Relaxed structures: C2/c ZrMo2O8(20-1) on R-3m Bi2Te3(0001)

1 cell of ZrMo2O8(20-1) on 3 of Bi2Te3(0001), with [1-12] along [10-10]; the film is strained by +0.6% and −3.1% in the plane and +1.1% along its normal. The learned potential PET-MAD placed the film on the substrate, for up to three pairs of terminations. DFT then relaxed up to 6 Å on each side of the interface, with the rest of the substrate held and the rest of the film rigid, and the same atoms of each slab alone.

The interface (18 Bi, 14 Mo, 56 O, 27 Te and 7 Zr atoms), relaxed in r2SCAN+rVV10:
122
Lattice="0 7.6092 0 -6.5898 -3.8046 0 0 0 64" pbc="T T F"
Te -6.583 -3.8 6.795
Te -4.386 0.005 6.795
Te -2.189 3.81 6.795
Bi -4.386 -2.531 8.502
Bi -6.583 1.273 8.502
Bi -2.19 1.273 8.502
Te -6.586 -1.264 10.566
Te -2.193 -1.264 10.566
Te -4.39 2.54 10.566
Bi -4.393 0 12.602
Bi 0 0 12.602
Bi -2.197 3.805 12.602
Te -4.393 -2.536 14.321
Te -2.197 1.268 14.321
Te 0 5.073 14.321
Te -2.197 -1.268 17.334
Te -4.393 2.536 17.334
Te 0 2.536 17.334
Bi -4.393 0 19.053
Bi 0 0 19.053
Bi -2.197 3.805 19.053
Te -4.393 -2.536 21.091
Te -2.197 1.268 21.091
Te 0 5.073 21.091
Bi -2.197 -1.268 23.13
Bi -4.393 2.536 23.13
Bi 0 2.536 23.13
Te -4.393 0 24.849
Te 0 0 24.849
Te -2.197 3.805 24.849
Te -4.393 -2.536 27.861
Te -2.197 1.268 27.861
Te 0 5.073 27.861
Bi -2.197 -1.268 29.58
Bi -4.393 2.536 29.58
Bi 0 2.536 29.58
Te -4.39 -0.012 31.637
Te -6.589 3.77 31.592
Te -2.222 3.824 31.636
Bi -2.24 1.265 33.637
Bi -4.395 5.043 33.7
Bi -0.012 5.091 33.697
Te -2.244 -1.261 35.313
Te -4.348 2.477 35.371
Te -0.041 2.554 35.449
O -0.066 7.246 37.112
O -4.424 -1.437 37.915
O -1.828 4.208 37.896
O -4.425 3.526 38.511
Mo -3.423 4.939 38.656
Zr -0.24 3.253 38.775
Mo -0.128 7.024 38.797
O -6.041 1.324 39.039
O -1.779 -1.016 39.06
O 0 1.212 39.423
O -1.735 3.248 40.211
O -3.701 5.269 40.396
O -5.694 -0.51 40.638
O -3.492 1.308 40.742
O -5.885 3.003 40.779
Mo -5.16 1.234 41.017
Zr -5.437 -2.653 41.496
Mo -2.089 3.189 41.978
O -0.79 1.694 42.158
O -3.85 3.631 42.36
O -1.217 4.494 42.556
O -5.258 1.338 42.778
O -4.614 -1.375 42.932
O -2.161 -0.711 43.496
O -6.082 3.925 43.479
O -2.513 2.123 43.654
Mo -1.218 0.636 43.891
Zr -4.475 2.619 44.3
Mo -4.557 -1.182 44.69
O -3.949 4.561 44.946
O -6.195 -1.258 45.093
O -4.117 0.567 45.11
O -1.396 0.715 45.66
O -6.014 2.488 45.726
O -3.293 2.637 46.275
O -1.214 4.463 46.292
O -3.463 -1.358 46.439
Mo -2.853 4.386 46.694
Zr -2.935 0.584 47.086
Mo -6.194 2.568 47.494
O -4.9 1.081 47.731
O -1.331 -0.724 47.905
O -5.255 3.917 47.891
O -2.082 1.866 48.514
O -2.809 4.58 48.462
O -6.231 -1.271 49.088
O -3.562 -0.44 49.071
O -6.582 1.563 49.246
Mo -5.288 0.076 49.483
Zr -1.955 5.864 49.892
Mo -2.037 2.063 50.282
O -1.429 0.196 50.538
O -3.675 1.987 50.685
O -1.597 3.811 50.702
O -5.466 0.155 51.252
O -3.416 -1.816 51.424
O -5.288 3.951 51.525
O -0.726 5.896 51.821
O -0.917 1.885 52.047
Mo -0.241 0.029 52.152
Zr -0.382 3.851 52.715
Mo -3.46 -1.669 53.191
O -2.271 4.463 53.441
O -5.276 -1.3 53.475
O -2.603 -0.236 53.456
O -6.586 -3.632 53.95
O -5.904 1.291 53.929
O -0.908 2.822 54.897
O -3.787 2.494 55.1
O -3.859 5.192 55.15
Zr -5.908 -2.287 55.279
Mo -2.562 3.649 55.494
Mo -6.07 1.885 55.645
O -1.202 5.463 55.796
O -5.895 3.649 56.376
O -5.434 0.595 56.571
O -2.489 3.549 57.167

The strained slab of C2/c ZrMo2O8(20-1) alone (14 Mo, 56 O and 7 Zr atoms), relaxed in r2SCAN+rVV10:
77
Lattice="0 7.6092 0 -6.5898 -3.8046 0 0 0 33.6" pbc="T T F"
O -0.148 7.145 6.729
O -4.241 -1.56 7.345
O -1.798 4.103 7.528
O -4.452 3.465 8.113
Mo -3.408 4.851 8.245
Mo -0.123 7.001 8.4
Zr -0.317 3.266 8.583
O -6.017 1.309 8.736
O -1.737 6.51 8.773
O -0.018 1.233 9.003
O -1.795 3.365 9.956
O -3.819 5.274 9.968
O -5.738 -0.481 10.393
O -3.488 1.327 10.425
O -5.861 3.039 10.451
Mo -5.157 1.277 10.699
Zr -5.435 -2.625 11.168
Mo -2.085 3.229 11.742
O -0.813 1.702 11.849
O -3.835 3.684 12.071
O -1.203 4.503 12.367
O -5.249 1.381 12.466
O -4.624 -1.367 12.64
O -2.177 -0.705 13.202
O -6.098 3.931 13.185
O -2.529 2.129 13.36
Mo -1.234 0.642 13.597
Zr -4.492 2.626 14.006
Mo -4.573 -1.175 14.396
O -3.965 4.567 14.652
O -6.212 -1.252 14.799
O -4.133 0.573 14.816
O -1.413 0.721 15.366
O -6.03 2.494 15.432
O -3.31 2.643 15.981
O -1.23 4.469 15.998
O -3.479 -1.352 16.145
Mo -2.869 4.392 16.4
Zr -2.952 0.59 16.792
Mo -6.21 2.574 17.2
O -4.916 1.088 17.438
O -1.347 -0.718 17.611
O -5.272 3.923 17.597
O -2.098 1.873 18.221
O -2.826 4.586 18.168
O -6.247 -1.265 18.794
O -3.578 -0.434 18.777
O -0.009 5.374 18.953
Mo -5.304 0.082 19.189
Zr -1.972 5.87 19.598
Mo -2.053 2.069 19.988
O -1.445 0.202 20.244
O -3.692 1.993 20.391
O -1.613 3.818 20.408
O -5.483 0.161 20.958
O -3.433 -1.81 21.13
O -5.305 3.957 21.231
O -0.743 5.902 21.527
O -0.933 1.891 21.753
Mo -0.257 0.035 21.858
Zr -0.398 3.858 22.421
Mo -3.476 -1.663 22.897
O -2.287 4.469 23.147
O -5.292 -1.294 23.181
O -2.62 -0.23 23.162
O -5.921 1.297 23.635
O -0.013 0.179 23.656
O -0.925 2.828 24.603
O -3.804 2.501 24.806
O -3.875 5.198 24.856
Zr -5.924 -2.281 24.985
Mo -2.579 3.655 25.2
Mo -6.086 1.891 25.351
O -1.218 5.469 25.502
O -5.911 3.655 26.082
O -5.45 0.601 26.277
O -2.506 3.555 26.873
